Relaxed structures: Pca21 ZrO2(110) on Fm-3m SrS(100)

3 cells of ZrO2(110) on 6 of SrS(100), with [1-11] along [011]; the film is strained by +2.1% and −4.4% in the plane and +1.4% along its normal. The learned potential PET-MAD placed the film on the substrate, for up to three pairs of terminations. DFT then relaxed up to 6 Å on each side of the interface, with the rest of the substrate held and the rest of the film rigid, and the same atoms of each slab alone.

The interface (120 O, 36 S, 36 Sr and 60 Zr atoms), relaxed in r2SCAN+rVV10:
252
Lattice="8.5205 0 0 0 12.7808 0 0 0 48" pbc="T T F"
S 0.004 0.003 6.696
S 4.264 0.003 6.696
Sr 2.134 2.133 6.742
Sr 6.394 2.133 6.742
S 0.004 4.264 6.696
S 4.264 4.264 6.696
Sr 2.134 6.393 6.742
Sr 6.394 6.393 6.742
S 0.004 8.524 6.696
S 4.264 8.524 6.696
Sr 2.134 10.653 6.742
Sr 6.394 10.653 6.742
Sr 0.005 0.004 9.684
Sr 4.265 0.004 9.684
S 2.133 2.134 9.7
S 6.393 2.134 9.7
Sr 0.005 4.264 9.684
Sr 4.265 4.264 9.684
S 2.133 6.395 9.7
S 6.393 6.395 9.7
Sr 0.005 8.524 9.684
Sr 4.265 8.524 9.684
S 2.133 10.655 9.7
S 6.393 10.655 9.7
S 0 0 12.706
S 4.26 0 12.706
Sr 2.13 2.13 12.706
Sr 6.39 2.13 12.706
S 0 4.26 12.706
S 4.26 4.26 12.706
Sr 2.13 6.39 12.706
Sr 6.39 6.39 12.706
S 0 8.521 12.706
S 4.26 8.521 12.706
Sr 2.13 10.651 12.706
Sr 6.39 10.651 12.706
Sr 0 0 15.719
Sr 4.26 0 15.719
S 2.13 2.13 15.719
S 6.39 2.13 15.719
Sr 0 4.26 15.719
Sr 4.26 4.26 15.719
S 2.13 6.39 15.719
S 6.39 6.39 15.719
Sr 0 8.521 15.719
Sr 4.26 8.521 15.719
S 2.13 10.651 15.719
S 6.39 10.651 15.719
S 4.208 12.745 18.612
S 0.028 0.001 18.727
Sr 6.367 2.115 18.733
Sr 2.12 2.157 18.68
S 8.52 4.309 18.669
Sr 6.346 6.362 18.721
S 4.297 8.555 18.727
Sr 6.435 10.693 18.726
S 4.247 4.265 18.78
Sr 2.187 6.41 18.801
S 8.48 8.461 18.827
Sr 2.061 10.607 18.76
Sr 8.421 4.247 21.54
Sr 4.149 12.747 21.476
S 6.364 2.037 21.652
S 2.021 2.224 21.66
Sr 4.461 8.709 21.689
S 6.384 10.891 21.755
Sr 0.089 0.035 21.864
S 6.364 6.247 21.896
S 2.362 6.558 21.925
Sr 8.507 8.345 21.916
S 1.961 10.503 21.881
Sr 4.149 4.161 22.121
O 4.218 12.442 23.801
O 8.302 4.676 24.065
O 4.921 8.338 24.065
O 8.381 11.999 24.247
O 3.002 3.398 24.327
O 5.738 3.45 24.418
Zr 6.331 5.32 24.424
O 0.889 7.964 24.37
O 1.604 1.198 24.533
O 4.321 5.753 24.48
Zr 3.146 7.589 24.528
O 7.149 9.751 24.451
Zr 6.228 11.826 24.477
Zr 0.995 3.179 24.637
Zr 3.694 1.357 24.745
Zr 0.613 10.023 24.796
O 2.663 9.635 25.036
O 5.682 0.908 25.236
O 8.079 2.126 25.672
O 2.186 6.142 25.71
O 5.153 10.668 25.712
O 6.962 6.802 25.789
Zr 6.076 8.764 25.881
Zr 0.567 0.293 26.082
Zr 3.575 4.594 26.055
Zr 6.21 2.533 26.327
Zr 0.45 6.934 26.272
O 2.92 0.205 26.395
Zr 3.324 10.945 26.435
O 1.577 3.725 26.494
O 5.71 4.649 26.522
O 4.221 7.892 26.461
O 8.379 8.888 26.54
O 1.173 11.086 26.518
O 7.249 12.149 26.495
O 4.048 2.529 26.559
O 8.459 5.547 27.861
O 0.689 1.205 27.969
O 5.735 1.208 27.989
O 3.507 5.451 28.012
O 2.852 9.724 28.006
O 6.203 9.677 27.957
O 7.25 3.251 28.145
O 1.534 7.522 28.078
Zr 3.66 1.135 28.226
O 4.379 11.783 28.17
Zr 0.783 3.325 28.327
Zr 6.435 5.361 28.285
Zr 3.604 7.58 28.341
Zr 0.751 9.67 28.27
Zr 6.435 11.814 28.293
O 5.604 7.115 28.783
O 2.705 2.812 28.914
O 8.37 11.328 28.922
O 5.257 4.028 29.341
O 8.097 8.289 29.341
O 2.417 12.549 29.341
Zr 6.366 2.305 29.865
Zr 0.685 6.565 29.865
Zr 3.526 10.826 29.865
Zr 0.586 0.259 30.007
Zr 3.426 4.519 30.007
Zr 6.266 8.779 30.007
O 6.95 0.238 30.099
O 1.27 4.498 30.099
O 4.11 8.758 30.099
O 4.499 1.373 30.201
O 8.504 2.295 30.217
O 7.339 5.633 30.201
O 2.824 6.555 30.217
O 1.659 9.894 30.201
O 5.664 10.815 30.217
O 2.986 3.242 31.671
O 6.354 3.212 31.709
O 0.674 7.472 31.709
O 5.826 7.502 31.671
O 3.514 11.732 31.709
O 0.145 11.763 31.671
O 1.65 1.025 31.783
O 4.49 5.286 31.783
O 7.33 9.546 31.783
Zr 0.907 3.166 31.919
Zr 3.748 7.426 31.919
Zr 6.588 11.686 31.919
Zr 3.705 1.123 32.05
Zr 6.545 5.383 32.05
Zr 0.865 9.643 32.05
O 5.653 0.578 32.575
O 8.493 4.838 32.575
O 2.813 9.098 32.575
O 8.211 1.813 33.042
O 2.531 6.073 33.042
O 5.371 10.333 33.042
Zr 0.799 0.089 33.566
Zr 3.64 4.35 33.566
Zr 6.48 8.61 33.566
Zr 6.38 2.303 33.709
Zr 0.7 6.564 33.709
Zr 3.54 10.824 33.709
O 4.224 2.282 33.8
O 7.064 6.542 33.8
O 1.384 10.803 33.8
O 2.938 0.079 33.918
O 1.773 3.418 33.903
O 5.778 4.339 33.918
O 4.613 7.678 33.903
O 0.098 8.599 33.918
O 7.453 11.938 33.903
O 0.788 0.996 35.411
O 5.94 1.026 35.373
O 0.26 5.287 35.373
O 3.628 5.256 35.411
O 3.1 9.547 35.373
O 6.468 9.517 35.411
O 7.444 3.07 35.485
O 1.764 7.33 35.485
O 4.604 11.59 35.485
Zr 3.862 0.95 35.621
Zr 6.702 5.211 35.621
Zr 1.022 9.471 35.621
Zr 0.979 3.167 35.751
Zr 3.819 7.427 35.751
Zr 6.659 11.688 35.751
O 2.927 2.623 36.277
O 5.767 6.883 36.277
O 0.087 11.143 36.277
O 5.501 3.862 36.761
O 8.341 8.122 36.761
O 2.661 12.382 36.761
Zr 6.604 2.095 37.201
Zr 0.923 6.355 37.201
Zr 3.763 10.615 37.201
Zr 0.807 0.12 37.358
Zr 3.647 4.38 37.358
Zr 6.487 8.64 37.358
O 7.186 0.068 37.467
O 1.506 4.328 37.467
O 4.346 8.588 37.467
O 4.72 1.241 37.607
O 0.198 2.133 37.634
O 7.56 5.502 37.607
O 3.038 6.394 37.634
O 1.88 9.762 37.607
O 5.878 10.654 37.634
O 3.23 3.085 39.05
O 6.716 3.078 39.073
O 1.036 7.339 39.073
O 6.07 7.346 39.05
O 0.39 11.606 39.05
O 3.876 11.599 39.073
O 1.835 0.89 39.157
O 4.675 5.15 39.157
O 7.516 9.411 39.157
Zr 3.905 0.984 39.492
Zr 1.149 3.017 39.485
Zr 6.745 5.245 39.492
Zr 3.989 7.278 39.485
Zr 1.064 9.505 39.492
Zr 6.829 11.538 39.485
O 5.924 0.526 39.866
O 0.244 4.786 39.866
O 3.084 9.047 39.866
O 0.031 1.793 40.832
Zr 3.86 4.097 40.806
O 2.871 6.054 40.832
Zr 6.7 8.357 40.806
O 5.711 10.314 40.832
Zr 1.02 12.617 40.806
Zr 6.553 2.247 40.856
Zr 0.873 6.507 40.856
Zr 3.713 10.767 40.856
O 4.497 2.134 41.099
O 7.337 6.394 41.099
O 1.657 10.654 41.099
O 2.058 3.484 41.266
O 5.975 4.139 41.301
O 4.899 7.744 41.266
O 0.295 8.399 41.301
O 7.739 12.004 41.266
O 3.135 12.659 41.301

The strained slab of Pca21 ZrO2(110) alone (120 O and 60 Zr atoms), relaxed in r2SCAN+rVV10:
180
Lattice="8.5205 0 0 0 12.7808 0 0 0 30.24" pbc="T T F"
O 2.663 3.421 6.632
O 5.503 7.681 6.632
O 8.343 11.941 6.632
O 6.809 3.623 6.726
O 1.128 7.883 6.726
O 3.968 12.144 6.726
O 1.438 1.265 6.768
O 4.278 5.526 6.768
O 7.119 9.786 6.768
O 5.668 1.133 7.098
Zr 3.451 1.286 7.09
Zr 0.638 3.352 7.052
O 8.508 5.393 7.098
Zr 6.292 5.546 7.089
Zr 3.478 7.612 7.052
O 2.828 9.653 7.098
Zr 0.612 9.806 7.089
Zr 6.318 11.873 7.052
O 8.13 2.055 8.215
O 2.449 6.315 8.215
O 5.29 10.575 8.216
Zr 0.586 0.242 8.354
Zr 3.426 4.502 8.354
Zr 6.266 8.762 8.354
Zr 6.202 2.492 8.533
Zr 0.522 6.752 8.533
Zr 3.362 11.012 8.533
O 4.008 2.441 8.725
O 6.848 6.701 8.725
O 1.167 10.961 8.725
O 2.728 0.247 8.782
O 1.463 3.801 8.833
O 5.568 4.508 8.782
O 4.303 8.062 8.833
O 8.408 8.768 8.782
O 7.144 12.322 8.833
O 0.67 1.177 10.345
O 5.685 1.219 10.266
O 3.51 5.437 10.345
O 0.004 5.479 10.266
O 2.844 9.74 10.266
O 6.35 9.697 10.345
O 7.205 3.259 10.437
O 1.524 7.519 10.437
O 4.365 11.779 10.437
Zr 3.618 1.124 10.564
Zr 6.458 5.384 10.564
Zr 0.778 9.644 10.564
Zr 0.727 3.303 10.685
Zr 3.567 7.563 10.685
Zr 6.407 11.823 10.685
O 2.715 2.832 11.167
O 5.555 7.093 11.167
O 8.395 11.353 11.167
O 5.246 4.024 11.65
O 8.086 8.284 11.65
O 2.405 12.544 11.65
Zr 6.354 2.301 12.174
Zr 0.674 6.561 12.174
Zr 3.514 10.821 12.174
Zr 0.574 0.255 12.316
Zr 3.414 4.515 12.316
Zr 6.255 8.775 12.316
O 6.939 0.233 12.408
O 1.258 4.494 12.408
O 4.099 8.754 12.408
O 4.487 1.369 12.51
O 8.492 2.29 12.526
O 7.327 5.629 12.51
O 2.812 6.551 12.526
O 1.647 9.889 12.51
O 5.652 10.811 12.526
O 2.974 3.238 13.98
O 6.342 3.208 14.018
O 0.662 7.468 14.018
O 5.814 7.498 13.98
O 3.502 11.728 14.018
O 0.134 11.758 13.98
O 1.639 1.021 14.092
O 4.479 5.281 14.092
O 7.319 9.541 14.092
Zr 0.896 3.162 14.228
Zr 3.736 7.422 14.228
Zr 6.576 11.682 14.228
Zr 3.694 1.118 14.358
Zr 6.534 5.379 14.358
Zr 0.853 9.639 14.358
O 5.641 0.574 14.884
O 8.482 4.834 14.884
O 2.801 9.094 14.884
O 8.2 1.808 15.351
O 2.52 6.069 15.351
O 5.36 10.329 15.351
Zr 0.788 0.085 15.875
Zr 3.628 4.345 15.875
Zr 6.468 8.606 15.875
Zr 6.369 2.299 16.017
Zr 0.688 6.559 16.017
Zr 3.528 10.82 16.017
O 4.213 2.278 16.109
O 7.053 6.538 16.109
O 1.372 10.798 16.109
O 2.926 0.075 16.227
O 1.761 3.413 16.211
O 5.766 4.335 16.227
O 4.601 7.674 16.211
O 0.086 8.595 16.227
O 7.442 11.934 16.211
O 0.776 0.992 17.719
O 5.928 1.022 17.681
O 0.248 5.282 17.681
O 3.616 5.252 17.719
O 3.088 9.543 17.681
O 6.457 9.512 17.719
O 7.433 3.066 17.793
O 1.753 7.326 17.793
O 4.593 11.586 17.793
Zr 3.85 0.946 17.929
Zr 6.691 5.206 17.929
Zr 1.01 9.466 17.929
Zr 0.968 3.163 18.06
Zr 3.808 7.423 18.06
Zr 6.648 11.683 18.06
O 2.915 2.618 18.586
O 5.755 6.878 18.586
O 0.075 11.139 18.586
O 5.489 3.858 19.07
O 8.33 8.118 19.07
O 2.649 12.378 19.07
Zr 6.592 2.09 19.51
Zr 0.912 6.351 19.51
Zr 3.752 10.611 19.51
Zr 0.795 0.116 19.667
Zr 3.635 4.376 19.667
Zr 6.476 8.636 19.667
O 7.175 0.064 19.776
O 1.494 4.324 19.776
O 4.334 8.584 19.776
O 4.709 1.237 19.915
O 0.186 2.129 19.943
O 7.549 5.497 19.915
O 3.026 6.389 19.943
O 1.868 9.758 19.915
O 5.867 10.649 19.943
O 3.219 3.081 21.359
O 6.705 3.074 21.382
O 1.025 7.334 21.382
O 6.059 7.341 21.359
O 0.378 11.602 21.359
O 3.865 11.595 21.382
O 1.824 0.886 21.465
O 4.664 5.146 21.465
O 7.504 9.406 21.465
Zr 3.893 0.98 21.8
Zr 1.137 3.013 21.793
Zr 6.733 5.24 21.8
Zr 3.977 7.273 21.793
Zr 1.053 9.501 21.8
Zr 6.817 11.534 21.793
O 5.913 0.522 22.175
O 0.232 4.782 22.175
O 3.073 9.042 22.175
O 0.02 1.789 23.14
Zr 3.849 4.092 23.115
O 2.86 6.049 23.14
Zr 6.689 8.353 23.115
O 5.7 10.31 23.14
Zr 1.008 12.613 23.115
Zr 6.541 2.242 23.165
Zr 0.861 6.503 23.165
Zr 3.701 10.763 23.165
O 4.486 2.129 23.408
O 7.326 6.389 23.408
O 1.646 10.65 23.408
O 2.047 3.48 23.574
O 5.964 4.135 23.61
O 4.887 7.74 23.574
O 0.284 8.395 23.61
O 7.727 12 23.574
O 3.124 12.655 23.61

The interface (120 O, 36 S, 36 Sr and 60 Zr atoms), relaxed in r2SCAN+rVV10:
252
Lattice="8.5205 0 0 0 12.7808 0 0 0 50.4" pbc="T T F"
S 0.004 0.003 7.52
S 4.264 0.003 7.52
S 0.004 4.264 7.52
S 4.264 4.264 7.52
S 0.004 8.524 7.52
S 4.264 8.524 7.52
Sr 2.134 2.133 7.566
Sr 6.394 2.133 7.566
Sr 2.134 6.393 7.566
Sr 6.394 6.393 7.566
Sr 2.134 10.653 7.566
Sr 6.394 10.653 7.566
Sr 0.005 0.004 10.508
Sr 4.265 0.004 10.508
S 2.133 2.134 10.523
S 6.393 2.134 10.523
Sr 0.005 4.264 10.508
Sr 4.265 4.264 10.508
S 2.133 6.395 10.523
S 6.393 6.395 10.523
Sr 0.005 8.524 10.508
Sr 4.265 8.524 10.508
S 2.133 10.655 10.523
S 6.393 10.655 10.523
S 0 0 13.53
S 4.26 0 13.53
Sr 2.13 2.13 13.53
Sr 6.39 2.13 13.53
S 0 4.26 13.53
S 4.26 4.26 13.53
Sr 2.13 6.39 13.53
Sr 6.39 6.39 13.53
S 0 8.521 13.53
S 4.26 8.521 13.53
Sr 2.13 10.651 13.53
Sr 6.39 10.651 13.53
Sr 0 0 16.543
Sr 4.26 0 16.543
S 2.13 2.13 16.543
S 6.39 2.13 16.543
Sr 0 4.26 16.543
Sr 4.26 4.26 16.543
S 2.13 6.39 16.543
S 6.39 6.39 16.543
Sr 0 8.521 16.543
Sr 4.26 8.521 16.543
S 2.13 10.651 16.543
S 6.39 10.651 16.543
S 4.268 8.537 19.417
S 8.514 4.226 19.53
Sr 2.147 6.394 19.548
Sr 6.447 10.657 19.511
S 0.035 0.067 19.603
Sr 6.342 2.14 19.611
Sr 2.202 2.157 19.556
S 4.295 4.278 19.61
Sr 6.391 6.389 19.554
S 0 8.501 19.571
Sr 2.082 10.626 19.557
S 4.237 12.76 19.566
Sr 4.292 8.563 22.277
Sr 0.223 4.204 22.405
S 6.447 10.643 22.369
S 2.11 6.479 22.457
Sr 4.2 12.639 22.516
Sr 8.442 0.125 22.634
S 2.335 2.146 22.641
S 6.374 6.449 22.719
S 2.138 10.552 22.734
S 6.279 2.119 22.82
Sr 8.497 8.498 22.788
Sr 4.319 4.434 23.175
O 4.262 8.526 24.648
O 1.238 4.17 24.668
O 7.247 12.628 24.768
O 3.644 0.583 25.227
Zr 5.566 7.079 25.338
O 0.62 9.191 25.284
Zr 5.652 0.964 25.417
Zr 2.492 2.521 25.393
Zr 2.642 9.469 25.389
O 7.751 7.111 25.544
O 0.766 1.663 25.595
O 4.753 2.858 25.568
O 6.32 4.998 25.552
Zr 8.356 5.14 25.648
O 3.876 5.993 25.56
O 6.473 10.179 25.642
Zr 8.242 11.112 25.673
O 1.913 11.368 25.722
O 2.26 8.073 26.947
O 5.173 12.329 27.012
O 6.588 1.654 27.129
O 2.662 3.785 27.058
O 7.962 3.77 27.097
O 5.576 8.001 27.133
O 3.739 10.131 27.118
Zr 5.795 3.743 27.177
O 0.933 5.901 27.209
Zr 0.176 8.002 27.16
Zr 3.063 12.26 27.152
O 8.368 12.353 27.24
Zr 3.02 5.922 27.344
Zr 5.769 10.183 27.441
Zr 0.126 1.67 27.47
O 2.208 1.253 27.717
O 7.914 9.824 27.72
O 4.896 5.356 28.013
O 4.641 2.38 28.416
O 7.475 6.649 28.391
O 1.838 10.969 28.453
Zr 5.724 0.653 28.941
Zr 2.877 9.189 28.932
Zr 0.058 4.912 28.978
Zr 2.826 2.906 29.059
O 3.473 7.126 29.149
Zr 5.64 7.109 29.09
Zr 8.516 11.411 29.119
O 0.684 2.831 29.198
O 1.008 8.301 29.244
O 6.349 11.35 29.199
O 7.871 0.677 29.331
O 6.73 3.998 29.286
O 2.211 4.915 29.296
O 5.042 9.161 29.3
O 3.878 12.533 29.255
O 2.376 1.606 30.739
O 5.216 5.867 30.739
O 8.056 10.127 30.739
O 5.744 1.576 30.777
O 0.064 5.836 30.777
O 2.904 10.097 30.777
O 3.881 3.65 30.851
O 6.721 7.91 30.851
O 1.04 12.17 30.851
Zr 0.298 1.53 30.987
Zr 3.138 5.79 30.987
Zr 5.978 10.051 30.987
Zr 5.936 3.747 31.117
Zr 0.255 8.007 31.117
Zr 3.095 12.268 31.117
O 7.883 3.202 31.643
O 2.203 7.463 31.643
O 5.043 11.723 31.643
O 7.602 0.177 32.11
O 1.921 4.437 32.11
O 4.762 8.697 32.11
Zr 3.03 2.714 32.634
Zr 5.87 6.974 32.634
Zr 0.19 11.235 32.634
Zr 5.771 0.668 32.776
Zr 0.09 4.928 32.776
Zr 2.93 9.188 32.776
O 3.615 0.646 32.868
O 6.455 4.907 32.868
O 0.774 9.167 32.868
O 1.163 1.782 32.97
O 5.168 2.703 32.986
O 4.003 6.042 32.97
O 8.008 6.964 32.986
O 6.843 10.303 32.97
O 2.328 11.224 32.986
O 8.17 3.651 34.44
O 2.49 7.911 34.44
O 5.33 12.171 34.44
O 3.018 3.621 34.478
O 5.858 7.881 34.478
O 0.178 12.141 34.478
O 6.835 1.434 34.552
O 1.154 5.694 34.552
O 3.995 9.955 34.552
Zr 6.092 3.575 34.688
Zr 0.412 7.835 34.688
Zr 3.252 12.095 34.688
Zr 0.369 1.531 34.819
Zr 3.21 5.792 34.819
Zr 6.05 10.052 34.819
O 2.317 0.987 35.345
O 5.157 5.247 35.345
O 7.997 9.507 35.345
O 4.876 2.221 35.812
O 7.716 6.482 35.812
O 2.035 10.742 35.812
Zr 5.984 0.498 36.336
Zr 0.304 4.758 36.336
Zr 3.144 9.019 36.336
Zr 3.044 2.712 36.478
Zr 5.885 6.973 36.478
Zr 0.204 11.233 36.478
O 0.888 2.691 36.57
O 3.729 6.951 36.57
O 6.569 11.211 36.57
O 8.122 0.488 36.688
O 6.957 3.827 36.672
O 2.442 4.748 36.688
O 1.277 8.087 36.672
O 5.282 9.008 36.688
O 4.117 12.347 36.672
O 2.6 1.433 38.14
O 5.44 5.694 38.14
O 8.28 9.954 38.14
O 5.977 1.418 38.177
O 4.109 3.484 38.245
O 0.297 5.678 38.177
O 6.949 7.744 38.245
O 3.137 9.938 38.177
O 1.269 12.004 38.245
Zr 0.505 1.357 38.354
Zr 3.345 5.618 38.354
Zr 6.185 9.878 38.354
Zr 6.183 3.531 38.493
Zr 0.503 7.791 38.493
Zr 3.343 12.051 38.493
O 8.115 3 39.097
O 2.435 7.26 39.097
O 5.275 11.52 39.097
O 7.791 0.001 39.471
O 2.11 4.261 39.471
O 4.951 8.521 39.471
Zr 3.252 2.542 39.995
Zr 6.092 6.802 39.995
Zr 0.411 11.062 39.995
O 3.879 0.467 40.291
Zr 6.05 0.459 40.348
O 1.405 1.5 40.347
Zr 0.369 4.719 40.348
O 6.719 4.727 40.291
O 4.245 5.76 40.347
O 1.039 8.988 40.291
Zr 3.209 8.979 40.348
O 7.085 10.02 40.347
O 5.362 2.535 40.396
O 8.202 6.795 40.396
O 2.522 11.055 40.396
O 3.073 3.444 41.767
O 5.913 7.704 41.767
O 0.232 11.964 41.767
Zr 6.425 3.413 41.911
O 8.436 3.431 41.934
Zr 0.745 7.674 41.911
O 2.756 7.691 41.934
Zr 3.585 11.934 41.911
O 5.596 11.951 41.934
O 6.981 1.391 42.041
O 1.3 5.652 42.041
O 4.141 9.912 42.041
Zr 0.607 1.1 42.067
Zr 3.447 5.36 42.067
Zr 6.288 9.621 42.067
O 2.371 0.414 42.887
O 5.212 4.674 42.887
O 8.052 8.935 42.887

The strained slab of Pca21 ZrO2(110) alone (120 O and 60 Zr atoms), relaxed in r2SCAN+rVV10:
180
Lattice="8.5205 0 0 0 12.7808 0 0 0 32" pbc="T T F"
O 7.067 0.011 6.844
O 1.387 4.271 6.843
O 4.227 8.531 6.844
O 3.498 0.799 7.737
Zr 2.631 2.854 7.656
O 4.891 2.868 7.742
O 6.338 5.059 7.737
Zr 5.471 7.114 7.656
O 7.731 7.128 7.742
O 0.657 9.32 7.737
O 2.051 11.388 7.742
Zr 8.312 11.375 7.656
Zr 5.546 0.899 7.798
Zr 8.386 5.159 7.798
Zr 2.706 9.419 7.798
O 0.973 1.801 7.933
O 3.813 6.061 7.933
O 6.653 10.322 7.933
O 7.966 3.806 9.294
O 2.286 8.067 9.294
O 5.126 12.327 9.294
O 6.603 1.649 9.415
O 2.687 3.777 9.38
Zr 5.824 3.785 9.387
O 0.922 5.909 9.415
Zr 0.144 8.045 9.387
O 5.527 8.038 9.38
O 3.763 10.17 9.415
Zr 2.984 12.305 9.387
O 8.368 12.298 9.38
Zr 0.155 1.719 9.71
Zr 2.995 5.979 9.71
Zr 5.836 10.239 9.71
O 2.079 1.118 10.262
O 4.919 5.379 10.262
O 7.759 9.639 10.262
O 4.613 2.38 10.625
O 7.453 6.641 10.625
O 1.773 10.901 10.625
Zr 5.725 0.68 11.221
Zr 0.044 4.941 11.221
Zr 2.885 9.201 11.221
Zr 2.824 2.874 11.367
Zr 5.664 7.134 11.368
Zr 8.504 11.395 11.368
O 0.665 2.88 11.461
O 6.729 3.996 11.538
O 3.505 7.141 11.461
O 1.049 8.256 11.538
O 6.345 11.401 11.461
O 3.889 12.516 11.538
O 7.89 0.667 11.564
O 2.21 4.927 11.564
O 5.05 9.187 11.564
O 2.381 1.616 13.004
O 5.749 1.585 13.043
O 0.069 5.846 13.043
O 5.221 5.876 13.004
O 2.909 10.106 13.043
O 8.061 10.136 13.004
O 3.885 3.659 13.116
O 6.725 7.919 13.116
O 1.045 12.18 13.116
Zr 0.302 1.539 13.252
Zr 3.143 5.8 13.252
Zr 5.983 10.06 13.252
Zr 5.94 3.756 13.383
Zr 0.26 8.017 13.383
Zr 3.1 12.277 13.383
O 7.888 3.212 13.909
O 2.208 7.472 13.909
O 5.048 11.732 13.909
O 7.606 0.186 14.376
O 1.926 4.446 14.376
O 4.766 8.707 14.376
Zr 3.034 2.723 14.9
Zr 5.875 6.983 14.9
Zr 0.194 11.244 14.9
Zr 5.775 0.677 15.042
Zr 0.095 4.937 15.042
Zr 2.935 9.197 15.042
O 3.619 0.656 15.134
O 6.459 4.916 15.134
O 0.779 9.176 15.134
O 1.168 1.791 15.236
O 4.008 6.051 15.236
O 6.848 10.312 15.236
O 5.173 2.713 15.252
O 8.013 6.973 15.252
O 2.333 11.233 15.252
O 3.023 3.63 16.744
O 8.175 3.66 16.706
O 2.495 7.92 16.706
O 5.863 7.89 16.744
O 0.183 12.15 16.744
O 5.335 12.181 16.706
O 6.839 1.443 16.818
O 1.159 5.704 16.818
O 3.999 9.964 16.818
Zr 6.097 3.584 16.954
Zr 0.416 7.844 16.954
Zr 3.257 12.105 16.954
Zr 0.374 1.541 17.084
Zr 3.214 5.801 17.084
Zr 6.054 10.061 17.084
O 2.322 0.996 17.61
O 5.162 5.256 17.61
O 8.002 9.517 17.61
O 4.88 2.231 18.077
O 7.72 6.491 18.077
O 2.04 10.751 18.077
Zr 5.989 0.507 18.601
Zr 0.308 4.768 18.601
Zr 3.149 9.028 18.601
Zr 3.049 2.722 18.743
Zr 5.889 6.982 18.743
Zr 0.209 11.242 18.743
O 0.893 2.7 18.835
O 3.733 6.96 18.835
O 6.573 11.221 18.835
O 6.962 3.836 18.937
O 1.282 8.096 18.937
O 4.122 12.356 18.937
O 8.127 0.497 18.953
O 2.447 4.757 18.953
O 5.287 9.018 18.953
O 2.604 1.442 20.406
O 5.982 1.427 20.443
O 0.302 5.687 20.443
O 5.444 5.703 20.406
O 3.142 9.947 20.443
O 8.285 9.963 20.406
O 4.114 3.493 20.51
O 6.954 7.753 20.51
O 1.274 12.014 20.51
Zr 0.509 1.367 20.62
Zr 3.35 5.627 20.62
Zr 6.19 9.887 20.62
Zr 6.188 3.54 20.759
Zr 0.508 7.8 20.759
Zr 3.348 12.06 20.759
O 8.12 3.009 21.363
O 2.439 7.269 21.363
O 5.28 11.529 21.363
O 7.795 0.01 21.736
O 2.115 4.27 21.736
O 4.955 8.53 21.736
Zr 3.256 2.551 22.261
Zr 6.096 6.811 22.261
Zr 0.416 11.071 22.261
O 3.884 0.476 22.556
Zr 6.054 0.468 22.613
O 1.41 1.509 22.612
Zr 0.374 4.728 22.613
O 6.724 4.737 22.556
O 4.25 5.769 22.612
O 1.043 8.997 22.556
Zr 3.214 8.989 22.613
O 7.09 10.029 22.612
O 5.366 2.544 22.661
O 8.207 6.804 22.661
O 2.526 11.065 22.661
O 3.077 3.453 24.033
O 5.917 7.713 24.033
O 0.237 11.974 24.033
Zr 6.43 3.422 24.177
O 8.44 3.44 24.2
Zr 0.75 7.683 24.177
O 2.76 7.7 24.2
Zr 3.59 11.943 24.177
O 5.6 11.961 24.2
Zr 0.612 1.109 24.333
O 6.986 1.4 24.306
Zr 3.452 5.37 24.333
O 1.305 5.661 24.306
Zr 6.292 9.63 24.333
O 4.145 9.921 24.306
O 2.376 0.423 25.152
O 5.216 4.684 25.152
O 8.056 8.944 25.152
